Relaxed surfaces of AlTi3N4 (Pm-3m)

Miller indices refer to the conventional cell with roughly a = 4.2 Å. A slab's termination, or an adsorbate's site, needn't be the most stable one. Unless it was free, the lattice is the bulk crystal's, which may come from another functional.

A (100) slab (2 Al, 8 N and 6 Ti atoms), relaxed in RPBE with the first 8 atoms held:
16
Lattice="4.246 0 0 0 4.246 0 0 0 21.0691" pbc="T T F"
N 2.123 0 6.041
N 0 2.123 6.041
Al 0 0 6.176
Ti 2.123 2.123 6.23
N 0 0 8.223
Ti 2.123 0 8.223
Ti 0 2.123 8.223
N 2.123 2.123 8.223
Al 0 0 10.335
Ti 2.123 2.123 10.264
N 2.123 0 10.362
N 0 2.123 10.362
N 0 0 12.342
Ti 2.123 0 12.366
Ti 0 2.123 12.366
N 2.123 2.123 12.627

A (100) slab (2 Al, 8 N and 6 Ti atoms), relaxed in RPBE with the first 8 atoms held:
16
Lattice="4.246 0 0 0 4.246 0 0 0 21.0691" pbc="T T F"
N 2.123 2.123 5.948
N 0 0 6.21
Ti 2.123 0 6.199
Ti 0 2.123 6.199
Al 0 0 8.223
N 2.123 0 8.223
N 0 2.123 8.223
Ti 2.123 2.123 8.223
N 0 0 10.317
Ti 2.123 0 10.321
Ti 0 2.123 10.321
N 2.123 2.123 10.363
Ti 2.123 2.123 12.336
Al 0 0 12.377
N 2.123 0 12.518
N 0 2.123 12.518

A (100) slab with H added as an adsorbate (4 Al, 1 H, 16 N and 12 Ti atoms), relaxed in RPBE with the first 16 atoms held:
33
Lattice="4.246 4.246 0 -4.246 4.246 0 0 0 21.0691" pbc="T T F"
N -2.123 2.123 5.948
N 2.123 2.123 5.948
N 0 0 6.21
Ti 0 2.123 6.199
Ti -2.123 4.246 6.199
N 0 4.246 6.21
Ti 2.123 4.246 6.199
Ti 0 6.369 6.199
Al 0 0 8.223
Ti -2.123 2.123 8.223
N 0 2.123 8.223
Ti 2.123 2.123 8.223
N -2.123 4.246 8.223
Al 0 4.246 8.223
N 2.123 4.246 8.223
N 0 6.369 8.223
N 0 0 10.221
N 0 4.246 10.297
N -2.123 2.123 10.362
Ti 0 2.073 10.371
N 2.123 2.123 10.362
Ti -2.173 4.246 10.371
Ti 2.173 4.246 10.371
Ti 0 6.419 10.371
Ti -2.123 2.123 12.351
Ti 2.123 2.123 12.351
Al 0 4.246 12.373
N 0 2.155 12.499
N -2.091 4.246 12.499
N 2.091 4.246 12.499
N 0 6.337 12.499
Al 0 0 12.983
H 0 0 14.577

A (100) slab (4 Al, 16 N and 12 Ti atoms), relaxed in RPBE with the first 16 atoms held:
32
Lattice="4.246 4.246 0 -4.246 4.246 0 0 0 21.0691" pbc="T T F"
N -2.123 2.123 5.948
N 2.123 2.123 5.948
N 0 0 6.21
Ti 0 2.123 6.199
Ti -2.123 4.246 6.199
N 0 4.246 6.21
Ti 2.123 4.246 6.199
Ti 0 6.369 6.199
Al 0 0 8.223
Ti -2.123 2.123 8.223
N 0 2.123 8.223
Ti 2.123 2.123 8.223
N -2.123 4.246 8.223
Al 0 4.246 8.223
N 2.123 4.246 8.223
N 0 6.369 8.223
N 0 0 10.328
Ti 0 2.123 10.343
Ti -2.123 4.246 10.343
N 0 4.246 10.328
Ti 2.123 4.246 10.343
Ti 0 6.369 10.343
N -2.123 2.123 10.354
N 2.123 2.123 10.354
Ti -2.123 2.123 12.35
Ti 2.123 2.123 12.35
Al 0 0 12.389
Al 0 4.246 12.389
N 0 2.123 12.528
N -2.123 4.246 12.528
N 2.123 4.246 12.528
N 0 6.369 12.528
